Relaxed structures: Im-3m Li(100) on P4/mbm Nb3Si2(100)

4 cells of Li(100) on 2 of Nb3Si2(100), with [010] along [010]; the film is strained by +0.7% and −3.3% in the plane and +2.4% along its normal. The learned potential PET-MAD placed the film on the substrate, for up to three pairs of terminations. DFT then relaxed up to 6 Å on each side of the interface, with the rest of the substrate held and the rest of the film rigid, and the same atoms of each slab alone.

The interface (Li28Nb24Si16), relaxed in r2SCAN+rVV10:
68
Lattice="0 6.7197 0 -6.9948 0 0 0 0 38.4" pbc="T T F"
Nb -3.498 6.678 7.259
Nb -0.001 6.678 7.259
Si -6.994 2.564 7.695
Si -3.496 2.564 7.695
Nb -5.245 4.481 8.351
Nb -1.747 4.481 8.351
Nb -5.245 1.118 9.131
Nb -1.748 1.118 9.131
Si -6.994 5.838 9.611
Si -3.496 5.838 9.611
Nb -3.499 3.339 10.355
Nb -0.002 3.339 10.355
Si -3.497 0.865 11.22
Si 0 0.865 11.22
Nb -5.246 5.6 11.574
Nb -1.748 5.6 11.574
Nb -5.246 2.206 12.573
Nb -1.749 2.206 12.573
Si -3.497 4.215 12.872
Si 0 4.215 12.872
Nb -3.497 0 13.727
Nb 0 0 13.727
Si -3.497 2.518 14.592
Si 0 2.518 14.592
Nb -5.246 4.528 14.867
Nb -1.748 4.528 14.867
Nb -5.246 1.135 15.896
Nb -1.749 1.134 15.896
Si -3.497 5.889 16.24
Si 0 5.889 16.24
Nb -3.497 3.371 17.112
Nb 0 3.371 17.112
Si -3.497 0.812 18.032
Si 0 0.812 18.032
Nb -5.246 5.548 18.142
Nb -1.748 5.548 18.142
Nb -5.246 2.35 19.095
Nb -1.748 2.35 19.095
Si -3.497 4.246 19.678
Si 0 4.246 19.678
Li -6.993 0.029 20.384
Li -3.497 0.029 20.384
Li -5.245 4.732 21.479
Li -1.748 4.731 21.479
Li -6.994 2.597 21.56
Li -3.498 2.596 21.559
Li -5.243 0.699 22.662
Li -1.745 0.699 22.657
Li -6.992 5.559 24.083
Li -3.493 5.561 24.084
Li -6.988 2.529 24.34
Li -3.488 2.53 24.339
Li -5.24 0.745 26.053
Li -1.742 0.745 26.053
Li -5.24 4.105 26.053
Li -1.742 4.105 26.053
Li -6.989 2.429 27.776
Li -3.492 2.429 27.776
Li -6.989 5.789 27.776
Li -3.492 5.789 27.776
Li -5.239 0.756 29.504
Li -1.742 0.756 29.504
Li -5.239 4.116 29.504
Li -1.742 4.116 29.504
Li -6.988 2.438 31.393
Li -3.491 2.438 31.393
Li -6.988 5.798 31.393
Li -3.491 5.798 31.393

The strained slab of Im-3m Li(100) alone (Li28), relaxed in r2SCAN+rVV10:
28
Lattice="0 6.7197 0 -6.9948 0 0 0 0 24" pbc="T T F"
Li -6.98 2.529 6.478
Li -3.482 2.529 6.478
Li -6.98 5.888 6.478
Li -3.482 5.888 6.478
Li -5.231 0.847 8.406
Li -1.734 0.847 8.406
Li -5.231 4.207 8.406
Li -1.734 4.207 8.406
Li -6.979 2.525 10.261
Li -3.482 2.525 10.261
Li -6.979 5.885 10.261
Li -3.482 5.885 10.261
Li -5.231 0.843 12
Li -1.733 0.843 12
Li -5.231 4.203 12
Li -1.733 4.203 12
Li -6.98 2.528 13.724
Li -3.483 2.528 13.724
Li -6.98 5.887 13.724
Li -3.483 5.887 13.724
Li -5.23 0.854 15.452
Li -1.733 0.854 15.452
Li -5.23 4.214 15.452
Li -1.733 4.214 15.452
Li -6.979 2.537 17.34
Li -3.482 2.537 17.34
Li -6.979 5.896 17.34
Li -3.482 5.896 17.34

The interface (Li28Nb24Si16), relaxed in r2SCAN+rVV10:
68
Lattice="0 6.7197 0 -6.9948 0 0 0 0 38.4" pbc="T T F"
Si -6.993 2.486 7.141
Si -3.495 2.486 7.141
Nb -5.245 4.305 7.695
Nb -1.747 4.305 7.695
Nb -5.246 1.18 8.587
Nb -1.749 1.18 8.587
Si -6.993 5.9 8.709
Si -3.496 5.9 8.709
Nb -6.993 3.363 9.699
Nb -3.496 3.363 9.699
Si -3.499 0.83 10.512
Si -0.001 0.83 10.512
Nb -5.246 5.587 10.866
Nb -1.749 5.587 10.866
Nb -5.247 2.194 11.895
Nb -1.749 2.194 11.895
Si -3.497 4.215 12.175
Si 0 4.215 12.175
Nb -3.497 0 13.03
Nb 0 0 13.03
Si -3.497 2.505 13.885
Si 0 2.505 13.885
Nb -5.246 4.514 14.184
Nb -1.749 4.514 14.184
Nb -5.246 1.145 15.217
Nb -1.749 1.145 15.217
Si -3.498 5.868 15.543
Si 0 5.868 15.543
Nb -3.498 3.373 16.423
Nb -0.001 3.373 16.423
Si -3.498 0.865 17.216
Si -0.001 0.865 17.216
Nb -5.247 5.583 17.552
Nb -1.75 5.583 17.552
Nb -5.247 2.198 18.488
Nb -1.749 2.198 18.488
Si -3.499 4.217 18.997
Si -0.001 4.217 18.997
Nb -3.498 0.088 19.664
Nb 0 0.088 19.664
Li -5.248 4.764 20.592
Li -1.751 4.765 20.592
Li -3.5 2.784 21.089
Li -0.001 2.784 21.088
Li -5.246 0.921 21.9
Li -1.748 0.921 21.899
Li -3.51 5.388 22.639
Li -0.012 5.388 22.638
Li -5.266 3.215 24.013
Li -1.769 3.215 24.013
Li -5.27 0.01 24.512
Li -1.772 0.011 24.511
Li -3.52 1.634 26.097
Li -0.023 1.634 26.097
Li -3.52 4.994 26.097
Li -0.023 4.994 26.097
Li -5.27 3.318 27.82
Li -1.773 3.318 27.82
Li -5.27 6.678 27.82
Li -1.773 6.678 27.82
Li -3.52 1.645 29.548
Li -0.022 1.645 29.548
Li -3.52 5.005 29.548
Li -0.022 5.005 29.548
Li -5.269 3.327 31.437
Li -1.771 3.327 31.437
Li -5.269 6.687 31.437
Li -1.771 6.687 31.437

The interface (Li28Nb24Si16), relaxed in r2SCAN+rVV10:
68
Lattice="0 6.7197 0 -6.9948 0 0 0 0 38.4" pbc="T T F"
Nb -5.247 1.27 7.252
Nb -1.749 1.27 7.252
Si -3.499 5.93 7.292
Si -0.002 5.93 7.292
Nb -3.499 3.372 8.153
Nb -0.002 3.372 8.153
Si -3.499 0.862 9.055
Si -0.001 0.862 9.055
Nb -5.246 5.603 9.384
Nb -1.749 5.603 9.384
Nb -5.247 2.197 10.4
Nb -1.749 2.197 10.4
Si -3.498 4.182 10.658
Si -0.001 4.182 10.658
Nb -3.499 6.71 11.533
Nb -0.002 6.71 11.533
Si -3.497 2.505 12.374
Si 0 2.505 12.374
Nb -5.246 4.514 12.673
Nb -1.749 4.514 12.673
Nb -5.246 1.154 13.725
Nb -1.749 1.154 13.725
Si -3.497 5.865 14.024
Si 0 5.865 14.024
Nb -3.498 3.337 14.891
Nb 0 3.337 14.891
Si -3.498 0.822 15.766
Si 0 0.822 15.766
Nb -5.248 5.545 16.01
Nb -1.751 5.545 16.01
Nb -5.246 2.22 17.058
Nb -1.748 2.22 17.058
Si -3.502 4.211 17.376
Si -0.005 4.211 17.376
Nb -3.499 6.718 18.285
Nb -0.002 6.718 18.285
Si -3.497 2.565 19.162
Si 0.001 2.566 19.162
Nb -5.259 4.643 19.18
Nb -1.762 4.643 19.18
Li -5.234 1.232 20.32
Li -1.737 1.231 20.32
Li -3.668 5.947 21.203
Li -0.17 5.947 21.203
Li -6.864 3.285 21.733
Li -3.366 3.285 21.733
Li -6.178 0.722 23.08
Li -2.68 0.723 23.08
Li -4.753 5.21 23.986
Li -1.256 5.211 23.987
Li -4.586 2.352 24.47
Li -1.088 2.352 24.47
Li -6.407 0.535 26.161
Li -2.91 0.535 26.161
Li -6.407 3.895 26.161
Li -2.91 3.895 26.161
Li -4.659 2.22 27.885
Li -1.162 2.22 27.885
Li -4.659 5.58 27.885
Li -1.162 5.58 27.885
Li -6.407 0.546 29.613
Li -2.909 0.546 29.613
Li -6.407 3.906 29.613
Li -2.909 3.906 29.613
Li -4.658 2.228 31.501
Li -1.161 2.228 31.501
Li -4.658 5.588 31.501
Li -1.161 5.588 31.501
